Relaxed point defects in ZnMgO2 (I41/amd)

Each is one defect in a periodic cell, named by the atoms that it adds and removes. Nearby atoms may have rearranged, and its site needn't be the most stable one. Unless it was free, the lattice is the bulk crystal's, which may come from another functional.

One O vacancy (Mg32O63Zn32), relaxed in HSE06:
127
Lattice="8.4625 8.4625 0 -8.4625 8.4625 0 0 -8.4625 8.5082" pbc="T T T"
O -2.122 4.228 0.032
Zn 0 4.22 0.005
O 2.122 4.228 0.032
Mg -2.113 6.341 0
Mg 2.113 6.341 0
O -6.331 8.462 0.035
O -2.11 8.462 0.036
Zn 0 8.462 0.012
O 2.11 8.462 0.036
O 6.331 8.462 0.035
Mg -2.113 10.584 0
Mg 2.113 10.584 0
O -2.122 12.697 0.032
Zn 0 12.705 0.005
O 2.122 12.697 0.032
Zn 0 0 0.268
Zn 0 -2.022 2.12
Zn 0 2.022 2.12
O -2.125 2.098 2.089
O 2.125 2.098 2.089
Mg -6.356 4.244 2.125
Mg -2.107 4.218 2.125
Mg 2.107 4.218 2.125
Mg 6.356 4.244 2.125
Zn -4.212 6.335 2.123
O -2.108 6.339 2.092
Zn 0 6.332 2.129
O 2.108 6.339 2.092
Zn 4.212 6.335 2.123
O -6.337 6.364 2.089
O 6.337 6.364 2.089
Mg -6.241 8.462 2.119
Mg -2.104 8.462 2.129
Mg 2.104 8.462 2.129
Mg 6.241 8.462 2.119
Zn -4.212 10.59 2.123
O -2.108 10.586 2.092
Zn 0 10.593 2.129
O 2.108 10.586 2.092
Zn 4.212 10.59 2.123
O -4.231 4.231 2.161
O 0 4.196 2.16
O 4.231 4.231 2.161
O -4.201 8.462 2.166
O 0 8.462 2.158
O 4.201 8.462 2.166
O 0 12.729 2.16
Mg 0 -4.221 4.246
O -2.095 0 4.193
O 2.095 0 4.193
O -6.347 4.24 4.216
O -2.116 4.223 4.216
Mg 0 4.221 4.246
O 2.116 4.223 4.216
O 6.347 4.24 4.216
O -2.11 8.462 4.219
O 2.11 8.462 4.219
O 0 -2.091 4.281
Mg 0 0 4.331
Zn -6.352 2.117 4.257
O -4.234 2.113 4.287
Zn -2.121 2.116 4.253
O 0 2.091 4.281
Zn 2.121 2.116 4.253
O 4.234 2.113 4.287
Zn 6.352 2.117 4.257
Mg -4.231 4.231 4.253
Mg 4.231 4.231 4.253
Zn -6.341 6.347 4.253
O -4.229 6.349 4.287
Zn -2.111 6.346 4.257
O 0 6.338 4.28
Zn 2.111 6.346 4.257
O 4.229 6.349 4.287
Zn 6.341 6.347 4.253
Mg -4.21 8.462 4.261
Mg 0 8.462 4.255
Mg 4.21 8.462 4.261
O 0 10.587 4.28
O 0 -4.223 6.336
O -4.226 0 6.341
O 4.226 0 6.341
O -4.231 4.231 6.342
O 0 4.223 6.336
O 4.231 4.231 6.342
O 0 8.462 6.332
Zn -2.111 -4.233 6.379
Zn 2.111 -4.233 6.379
O -2.113 -2.111 6.413
Mg 0 -2.123 6.392
O 2.113 -2.111 6.413
Zn -2.124 0 6.392
O 0 0 6.367
Zn 2.124 0 6.392
O -6.344 2.117 6.411
Mg -4.233 2.116 6.378
O -2.113 2.111 6.413
Mg 0 2.123 6.392
O 2.113 2.111 6.413
Mg 4.233 2.116 6.378
O 6.344 2.117 6.411
Zn -2.111 4.233 6.379
Zn 2.111 4.233 6.379
Mg -4.229 6.346 6.378
O -2.119 6.345 6.411
O 2.119 6.345 6.411
Mg 4.229 6.346 6.378
Mg 0 6.365 6.383
Zn -2.083 8.462 6.398
Zn 2.083 8.462 6.398
Mg 0 10.56 6.383
O 0 -6.329 8.453
O -4.226 -2.113 8.471
O 0 -2.125 8.478
O 4.226 -2.113 8.471
Zn -4.217 0 8.492
Zn 4.217 0 8.492
Mg -6.348 2.115 8.5
O -4.226 2.113 8.471
O 0 2.125 8.478
O 4.226 2.113 8.471
Mg 6.348 2.115 8.5
Zn -4.231 4.231 8.502
Zn 4.231 4.231 8.502
Mg -2.115 6.348 8.5
O 0 6.329 8.453
Mg 2.115 6.348 8.5
